Relaxed structures from a DFT study of these cases:
- MoOCl4 adsorbed on bare WC(0001), ending in W
- the reaction MoOCl4 → MoOCl3* + Cl* on bare WC(0001), ending in W
- the reaction MoOCl4 → MoCl4* + O* on bare WC(0001), ending in W

They can include metastable forms and reference structures, such as a clean host or a free molecule. Learned potentials proposed many of the starting structures, and made any amorphous part.

A slab (C36Cl4MoOW48, net moment 1.3 μB), relaxed in r2SCAN+rVV10 with the first 36 atoms held:
90
Lattice="10.0706 0 0 -5.0353 8.7213 0 0 0 27.5" pbc="T T F"
W 0 0 6
W 5.035 0 6
W 2.518 1.454 6
W 7.553 1.454 6
W 0 2.907 6
W 5.035 2.907 6
W -2.518 4.361 6
W 2.518 4.361 6
W 0 5.814 6
W 5.035 5.814 6
W -2.518 7.268 6
W 2.518 7.268 6
C 1.679 0 7.416
C 6.714 0 7.416
C -0.839 1.454 7.416
C 4.196 1.454 7.416
C 1.679 2.907 7.416
C 6.714 2.907 7.416
C -0.839 4.361 7.416
C 4.196 4.361 7.416
C -3.357 5.814 7.416
C 1.679 5.814 7.416
C -0.839 7.268 7.416
C 4.196 7.268 7.416
W 0 0 8.833
W 5.035 0 8.833
W 2.518 1.454 8.833
W 7.553 1.454 8.833
W 0 2.907 8.833
W 5.035 2.907 8.833
W -2.518 4.361 8.833
W 2.518 4.361 8.833
W 0 5.814 8.833
W 5.035 5.814 8.833
W -2.518 7.268 8.833
W 2.518 7.268 8.833
C 4.198 7.267 10.249
C 6.708 0.002 10.254
C 4.196 1.45 10.255
C -0.839 1.455 10.256
C 1.675 2.906 10.252
C 6.715 2.907 10.256
C -0.838 4.359 10.262
C 4.198 4.362 10.25
C -3.354 5.814 10.258
C 1.677 5.815 10.256
C -0.839 7.271 10.262
C -3.356 8.72 10.262
W -0.001 0 11.663
W 2.518 1.457 11.668
W 7.547 1.453 11.663
W 0 2.907 11.674
W 5.035 2.906 11.658
W 2.522 4.36 11.655
W 7.554 4.357 11.675
W -0.002 5.813 11.674
W 5.04 5.816 11.663
W -2.515 7.268 11.676
W 2.52 7.275 11.66
W -0.004 8.718 11.682
C 1.671 0.017 13.111
C 4.197 1.443 13.107
C 9.223 1.453 13.096
C 1.678 2.917 13.103
C 6.709 2.903 13.1
C -0.841 4.353 13.141
C 4.199 4.368 13.086
C 1.697 5.825 13.058
C 6.719 5.798 13.105
C -0.825 7.264 13.148
C 4.191 7.26 13.094
C 1.657 8.717 13.118
W 7.547 1.433 14.437
W 5.027 2.926 14.43
W 5.06 5.794 14.445
W 5.035 0.035 14.543
W 2.532 1.519 14.451
W 0.006 2.861 14.467
W 7.495 4.347 14.484
W 2.547 4.368 14.454
W 0.06 5.809 14.505
W -2.528 7.256 14.495
W 2.544 7.253 14.458
W 4.964 8.716 14.456
O 1.783 5.806 15.666
Cl 1.603 0.109 16.279
Cl -0.898 4.252 16.376
Mo -1.244 6.769 16.639
Cl 0.092 8.634 17.071
Cl -2.6 6.089 18.413

A slab (C36Cl4MoOW48, net moment 1.7 μB), relaxed in r2SCAN+rVV10 with the first 36 atoms held:
90
Lattice="10.0706 0 0 -5.0353 8.7213 0 0 0 27.5" pbc="T T F"
W 0 0 6
W 5.035 0 6
W 2.518 1.454 6
W 7.553 1.454 6
W 0 2.907 6
W 5.035 2.907 6
W -2.518 4.361 6
W 2.518 4.361 6
W 0 5.814 6
W 5.035 5.814 6
W -2.518 7.268 6
W 2.518 7.268 6
C 1.678 0 7.416
C 6.714 0 7.416
C -0.839 1.454 7.416
C 4.196 1.454 7.416
C 1.678 2.907 7.416
C 6.714 2.907 7.416
C -0.839 4.361 7.416
C 4.196 4.361 7.416
C -3.357 5.814 7.416
C 1.678 5.814 7.416
C -0.839 7.268 7.416
C 4.196 7.268 7.416
W 0 0 8.833
W 5.035 0 8.833
W 2.518 1.454 8.833
W 7.553 1.454 8.833
W 0 2.907 8.833
W 5.035 2.907 8.833
W -2.518 4.361 8.833
W 2.518 4.361 8.833
W 0 5.814 8.833
W 5.035 5.814 8.833
W -2.518 7.268 8.833
W 2.518 7.268 8.833
C 1.675 2.908 10.25
C 4.197 4.363 10.249
C 6.711 0 10.26
C 4.194 1.451 10.253
C 9.23 1.453 10.255
C 6.716 2.906 10.254
C -0.837 4.362 10.263
C -3.351 5.816 10.256
C 1.676 5.817 10.258
C -0.841 7.269 10.265
C 4.198 7.267 10.251
C -3.356 8.717 10.263
W 5.032 0.002 11.678
W 2.509 1.459 11.664
W 7.55 1.451 11.665
W -0.001 2.907 11.667
W 5.032 2.906 11.652
W -2.516 4.358 11.671
W 2.52 4.361 11.655
W -0.004 5.815 11.682
W 5.043 5.814 11.659
W -2.515 7.268 11.687
W 2.524 7.271 11.669
W 5.033 8.717 11.662
C 1.677 0.004 13.133
C 4.166 1.471 13.076
C 9.219 1.45 13.091
C 1.672 2.919 13.097
C 6.712 2.903 13.093
C -0.841 4.352 13.134
C 4.199 4.366 13.081
C -3.342 5.808 13.107
C 1.692 5.821 13.083
C 4.2 7.253 13.094
C 1.688 8.709 13.125
C -0.835 7.27 13.155
W 2.529 1.522 14.449
W 5.031 2.939 14.423
W 5.077 5.797 14.433
W 4.976 8.715 14.444
W 4.991 0.077 14.484
W 7.547 1.461 14.454
W 0.004 2.837 14.451
W 7.499 4.342 14.459
W 2.539 4.354 14.452
W 0.036 5.812 14.532
W 2.575 7.207 14.486
W -2.498 7.257 14.539
O 1.787 5.747 15.689
Cl 1.559 0.095 16.262
Cl -0.857 4.193 16.284
Cl 1.639 8.673 16.381
Mo -0.628 7.381 16.614
Cl -2.06 6.679 18.299

A slab (C36Cl4MoOW48), relaxed in r2SCAN+rVV10 with the first 36 atoms held:
90
Lattice="10.0706 0 0 -5.0353 8.7213 0 0 0 27.5" pbc="T T F"
W 0 0 6
W 5.035 0 6
W 2.518 1.454 6
W 7.553 1.454 6
W 0 2.907 6
W 5.035 2.907 6
W -2.518 4.361 6
W 2.518 4.361 6
W 0 5.814 6
W 5.035 5.814 6
W -2.518 7.268 6
W 2.518 7.268 6
C 1.679 0 7.416
C 6.714 0 7.416
C -0.839 1.454 7.416
C 4.196 1.454 7.416
C 1.679 2.907 7.416
C 6.714 2.907 7.416
C -0.839 4.361 7.416
C 4.196 4.361 7.416
C -3.357 5.814 7.416
C 1.679 5.814 7.416
C -0.839 7.268 7.416
C 4.196 7.268 7.416
W 0 0 8.833
W 5.035 0 8.833
W 2.518 1.454 8.833
W 7.553 1.454 8.833
W 0 2.907 8.833
W 5.035 2.907 8.833
W -2.518 4.361 8.833
W 2.518 4.361 8.833
W 0 5.814 8.833
W 5.035 5.814 8.833
W -2.518 7.268 8.833
W 2.518 7.268 8.833
C 4.2 4.357 10.249
C 1.677 0.002 10.252
C 6.712 -0.001 10.253
C -0.838 1.458 10.258
C 4.197 1.456 10.252
C 1.676 2.908 10.255
C 6.715 2.91 10.26
C -0.839 4.359 10.257
C -3.355 5.813 10.253
C 1.678 5.813 10.251
C -0.84 7.267 10.256
C 4.197 7.268 10.252
W -0.001 0.005 11.665
W 2.52 1.459 11.665
W 7.552 1.454 11.668
W 0.001 2.91 11.679
W 5.044 2.906 11.674
W -2.516 4.36 11.679
W 2.524 4.355 11.66
W -0.001 5.81 11.672
W 5.037 5.812 11.662
W -2.52 7.27 11.663
W 2.516 7.263 11.661
W -0.003 8.72 11.669
C 1.675 0.016 13.078
C -0.82 1.469 13.12
C 4.202 1.465 13.101
C 1.668 2.914 13.104
C 6.725 2.907 13.132
C 4.215 4.337 13.099
C -0.839 4.361 13.124
C 1.684 5.813 13.081
C 6.705 5.823 13.081
C -0.845 7.275 13.126
C 4.197 7.258 13.099
C 1.662 8.697 13.08
W 2.504 1.475 14.438
W 2.535 4.386 14.432
W 5.047 5.804 14.443
W -2.602 7.301 14.444
W 5.039 0.036 14.454
W 7.566 1.392 14.452
W 0.045 2.943 14.543
W 5.013 2.887 14.523
W -2.52 4.432 14.542
W 0.05 5.794 14.455
W 2.535 7.243 14.457
W -5.013 8.69 14.457
Cl -0.865 7.28 16.251
Cl 3.379 8.64 16.403
O -2.441 4.653 16.526
Mo 7.482 2.843 16.604
Cl 5.211 2.642 17.146
Cl -0.228 2.736 17.061
